Relaxed structures: P3121 Te(10-10) on P-421m BaSe3(001)

6 cells of Te(10-10) on 3 of BaSe3(001), with [1-21-3] along [100]; the film is strained by +3.7% and −3.1% in the plane and −0.7% along its normal. The learned potential PET-MAD placed the film on the substrate, for up to three pairs of terminations. DFT then relaxed up to 6 Å on each side of the interface, with the rest of the substrate held and the rest of the film rigid, and the same atoms of each slab alone.

The interface (Ba36Se108Te108), relaxed in r2SCAN+rVV10:
252
Lattice="7.3075 0 0 0 21.9226 0 0 0 64" pbc="T T F"
Se 5.935 2.296 7.597
Se 1.35 5.029 7.607
Se 5.935 9.604 7.597
Se 1.35 12.337 7.607
Se 5.935 16.912 7.597
Se 1.35 19.644 7.607
Se 7.296 3.659 8.986
Se 7.296 10.967 8.986
Se 7.296 18.274 8.986
Ba 7.306 0.019 9.521
Ba 3.65 3.667 9.518
Ba 7.306 7.326 9.521
Ba 3.65 10.975 9.518
Ba 7.306 14.634 9.521
Ba 3.65 18.282 9.518
Se 3.659 0.01 10.371
Se 3.659 7.317 10.371
Se 3.659 14.625 10.371
Se 2.22 1.436 11.607
Se 5.088 5.876 11.6
Se 2.22 8.744 11.607
Se 5.088 13.183 11.6
Se 2.22 16.051 11.607
Se 5.088 20.491 11.6
Se 5.886 2.237 11.773
Se 1.414 5.074 11.77
Se 5.886 9.545 11.773
Se 1.414 12.381 11.77
Se 5.886 16.852 11.773
Se 1.414 19.689 11.77
Se 0 3.654 13.075
Se 0 10.961 13.075
Se 0 18.269 13.075
Ba 0 0 13.799
Ba 3.654 3.654 13.799
Ba 0 7.308 13.799
Ba 3.654 10.961 13.799
Ba 0 14.615 13.799
Ba 3.654 18.269 13.799
Se 3.654 0 14.523
Se 3.654 7.308 14.523
Se 3.654 14.615 14.523
Se 2.256 1.397 15.855
Se 5.051 5.91 15.855
Se 2.256 8.705 15.855
Se 5.051 13.218 15.855
Se 2.256 16.012 15.855
Se 5.051 20.525 15.855
Se 5.91 2.256 15.971
Se 1.397 5.051 15.971
Se 5.91 9.564 15.971
Se 1.397 12.359 15.971
Se 5.91 16.871 15.971
Se 1.397 19.666 15.971
Se 0 3.654 17.303
Se 0 10.961 17.303
Se 0 18.269 17.303
Ba 0 0 18.028
Ba 3.654 3.654 18.028
Ba 0 7.308 18.028
Ba 3.654 10.961 18.028
Ba 0 14.615 18.028
Ba 3.654 18.269 18.028
Se 3.654 0 18.752
Se 3.654 7.308 18.752
Se 3.654 14.615 18.752
Se 2.256 1.397 20.084
Se 5.051 5.91 20.084
Se 2.256 8.705 20.084
Se 5.051 13.218 20.084
Se 2.256 16.012 20.084
Se 5.051 20.525 20.084
Se 5.91 2.256 20.2
Se 1.397 5.051 20.2
Se 5.91 9.564 20.2
Se 1.397 12.359 20.2
Se 5.91 16.871 20.2
Se 1.397 19.666 20.2
Se 0 3.654 21.532
Se 0 10.961 21.532
Se 0 18.269 21.532
Ba 0 0 22.256
Ba 3.654 3.654 22.256
Ba 0 7.308 22.256
Ba 3.654 10.961 22.256
Ba 0 14.615 22.256
Ba 3.654 18.269 22.256
Se 3.654 0 22.981
Se 3.654 7.308 22.981
Se 3.654 14.615 22.981
Se 2.256 1.397 24.312
Se 5.051 5.91 24.312
Se 2.256 8.705 24.312
Se 5.051 13.218 24.312
Se 2.256 16.012 24.312
Se 5.051 20.525 24.312
Se 5.91 2.256 24.429
Se 1.397 5.051 24.429
Se 5.91 9.564 24.429
Se 1.397 12.359 24.429
Se 5.91 16.871 24.429
Se 1.397 19.666 24.429
Se 0 3.654 25.761
Se 0 10.961 25.761
Se 0 18.269 25.761
Ba 0 0 26.485
Ba 3.654 3.654 26.485
Ba 0 7.308 26.485
Ba 3.654 10.961 26.485
Ba 0 14.615 26.485
Ba 3.654 18.269 26.485
Se 3.652 14.6 27.136
Se 3.605 0.025 27.163
Se 3.716 7.271 27.209
Se 2.214 15.992 28.435
Se 2.208 1.414 28.509
Se 5.132 5.863 28.508
Se 2.334 8.695 28.548
Se 5.059 13.214 28.48
Se 4.996 20.521 28.488
Se 5.897 2.194 28.741
Se 5.876 16.828 28.661
Se 1.362 19.697 28.67
Se 1.432 5.095 28.777
Se 5.941 9.525 28.812
Se 1.436 12.378 28.757
Se 7.276 18.261 29.933
Se 0.001 3.637 29.995
Se 0.04 10.966 30.055
Ba 3.559 18.159 30.632
Ba 3.656 3.631 30.833
Ba 3.727 11.038 30.802
Ba 7.267 14.609 30.76
Ba 7.126 21.764 30.849
Ba 0.253 7.426 30.959
Se 3.447 21.897 31.195
Se 3.58 14.708 31.252
Se 4.038 7.172 31.35
Se 2.076 1.334 32.578
Se 2.139 16.114 32.579
Se 4.663 20.367 32.586
Se 5.387 5.72 32.666
Se 4.958 13.355 32.695
Se 2.81 8.636 32.782
Te 0.437 7.255 35.035
Te 0.679 18.199 34.993
Te 5.585 0.002 35.117
Te 3.068 3.522 35.119
Te 5.509 10.731 35.123
Te 3.12 14.295 35.321
Te 0.38 3.787 36.021
Te 2.794 11.107 36.043
Te 5.332 18.317 35.995
Te 2.883 0.131 36.119
Te 0.441 14.642 36.13
Te 5.133 7.455 36.164
Te 2.12 8.404 36.948
Te 2.291 19.403 36.998
Te 7.14 1.187 37.112
Te 4.636 4.787 37.079
Te 7.106 11.991 37.059
Te 4.714 15.724 37.15
Te 4.236 1.692 38.897
Te 1.784 5.362 38.9
Te 6.652 8.998 38.888
Te 4.228 12.666 38.92
Te 1.789 16.327 38.894
Te 6.668 19.995 38.888
Te 1.546 1.957 39.924
Te 6.418 5.611 39.924
Te 3.982 9.264 39.924
Te 1.546 12.918 39.924
Te 6.418 16.572 39.924
Te 3.982 20.226 39.924
Te 5.767 2.997 40.886
Te 3.331 6.65 40.886
Te 0.896 10.304 40.886
Te 5.767 13.958 40.886
Te 3.331 17.612 40.886
Te 0.896 21.265 40.886
Te 2.957 3.561 42.707
Te 0.521 7.215 42.707
Te 5.393 10.868 42.707
Te 2.957 14.522 42.707
Te 0.521 18.176 42.707
Te 5.393 21.83 42.707
Te 2.764 0.13 43.765
Te 0.328 3.784 43.765
Te 5.2 7.437 43.765
Te 2.764 11.091 43.765
Te 0.328 14.745 43.765
Te 5.2 18.399 43.765
Te 6.985 1.17 44.727
Te 4.549 4.823 44.727
Te 2.114 8.477 44.727
Te 6.985 12.131 44.727
Te 4.549 15.785 44.727
Te 2.114 19.439 44.727
Te 4.175 1.734 46.548
Te 1.739 5.388 46.548
Te 6.611 9.041 46.548
Te 4.175 12.695 46.548
Te 1.739 16.349 46.548
Te 6.611 20.003 46.548
Te 1.546 1.957 47.606
Te 6.418 5.611 47.606
Te 3.982 9.264 47.606
Te 1.546 12.918 47.606
Te 6.418 16.572 47.606
Te 3.982 20.226 47.606
Te 5.767 2.997 48.568
Te 3.331 6.65 48.568
Te 0.896 10.304 48.568
Te 5.767 13.958 48.568
Te 3.331 17.612 48.568
Te 0.896 21.265 48.568
Te 2.957 3.561 50.389
Te 0.521 7.215 50.389
Te 5.393 10.868 50.389
Te 2.957 14.522 50.389
Te 0.521 18.176 50.389
Te 5.393 21.83 50.389
Te 2.764 0.13 51.447
Te 0.328 3.784 51.447
Te 5.2 7.437 51.447
Te 2.764 11.091 51.447
Te 0.328 14.745 51.447
Te 5.2 18.399 51.447
Te 6.899 1.208 52.416
Te 4.463 4.862 52.416
Te 2.028 8.515 52.416
Te 6.899 12.169 52.416
Te 4.463 15.823 52.416
Te 2.028 19.477 52.416
Te 3.892 1.884 54.333
Te 1.456 5.538 54.333
Te 6.328 9.192 54.333
Te 3.892 12.845 54.333
Te 1.456 16.499 54.333
Te 6.328 20.153 54.333
Te 1.25 2.129 55.425
Te 6.122 5.783 55.425
Te 3.686 9.437 55.425
Te 1.25 13.091 55.425
Te 6.122 16.744 55.425
Te 3.686 20.398 55.425
Te 5.366 3.257 56.326
Te 2.93 6.911 56.326
Te 0.494 10.564 56.326
Te 5.366 14.218 56.326
Te 2.93 17.872 56.326
Te 0.494 21.526 56.326

The strained slab of P3121 Te(10-10) alone (Te108), relaxed in r2SCAN+rVV10:
108
Lattice="7.3075 0 0 0 21.9226 0 0 0 34.56" pbc="T T F"
Te 3.083 3.499 6.733
Te 0.645 7.154 6.735
Te 5.519 10.807 6.734
Te 3.08 14.461 6.734
Te 0.644 18.115 6.734
Te 5.517 21.769 6.735
Te 2.86 0.094 7.673
Te 0.425 3.748 7.672
Te 5.295 7.401 7.673
Te 2.861 11.056 7.672
Te 0.423 14.709 7.673
Te 5.293 18.363 7.673
Te 7.103 1.099 8.663
Te 4.667 4.752 8.662
Te 2.231 8.407 8.663
Te 7.103 12.06 8.663
Te 4.665 15.714 8.663
Te 2.229 19.368 8.663
Te 4.185 1.734 10.52
Te 1.749 5.387 10.52
Te 6.62 9.041 10.52
Te 4.185 12.695 10.52
Te 1.749 16.349 10.52
Te 6.62 20.003 10.52
Te 1.497 1.995 11.536
Te 6.369 5.649 11.536
Te 3.933 9.303 11.536
Te 1.497 12.956 11.536
Te 6.369 16.61 11.536
Te 3.933 20.264 11.536
Te 5.718 3.035 12.498
Te 3.283 6.689 12.498
Te 0.847 10.342 12.498
Te 5.718 13.996 12.498
Te 3.283 17.65 12.498
Te 0.847 21.304 12.498
Te 2.908 3.599 14.318
Te 0.472 7.253 14.318
Te 5.344 10.907 14.318
Te 2.908 14.56 14.318
Te 0.472 18.214 14.318
Te 5.344 21.868 14.318
Te 2.715 0.168 15.377
Te 0.279 3.822 15.377
Te 5.151 7.476 15.377
Te 2.715 11.13 15.377
Te 0.279 14.783 15.377
Te 5.151 18.437 15.377
Te 6.936 1.208 16.338
Te 4.5 4.862 16.338
Te 2.065 8.515 16.338
Te 6.936 12.169 16.338
Te 4.5 15.823 16.338
Te 2.065 19.477 16.338
Te 4.126 1.772 18.159
Te 1.69 5.426 18.159
Te 6.562 9.08 18.159
Te 4.126 12.734 18.159
Te 1.69 16.387 18.159
Te 6.562 20.041 18.159
Te 1.497 1.995 19.218
Te 6.369 5.649 19.218
Te 3.933 9.303 19.218
Te 1.497 12.956 19.218
Te 6.369 16.61 19.218
Te 3.933 20.264 19.218
Te 5.718 3.035 20.179
Te 3.283 6.689 20.179
Te 0.847 10.342 20.179
Te 5.718 13.996 20.179
Te 3.283 17.65 20.179
Te 0.847 21.304 20.179
Te 2.908 3.599 22
Te 0.472 7.253 22
Te 5.344 10.907 22
Te 2.908 14.56 22
Te 0.472 18.214 22
Te 5.344 21.868 22
Te 2.715 0.168 23.058
Te 0.279 3.822 23.058
Te 5.151 7.476 23.058
Te 2.715 11.13 23.058
Te 0.279 14.783 23.058
Te 5.151 18.437 23.058
Te 6.85 1.246 24.027
Te 4.415 4.9 24.027
Te 1.979 8.553 24.027
Te 6.85 12.207 24.027
Te 4.415 15.861 24.027
Te 1.979 19.515 24.027
Te 3.843 1.923 25.944
Te 1.408 5.576 25.944
Te 6.279 9.23 25.944
Te 3.843 12.884 25.944
Te 1.408 16.538 25.944
Te 6.279 20.191 25.944
Te 1.201 2.167 27.036
Te 6.073 5.821 27.036
Te 3.637 9.475 27.036
Te 1.201 13.129 27.036
Te 6.073 16.783 27.036
Te 3.637 20.436 27.036
Te 5.317 3.295 27.938
Te 2.881 6.949 27.938
Te 0.446 10.603 27.938
Te 5.317 14.257 27.938
Te 2.881 17.91 27.938
Te 0.446 21.564 27.938
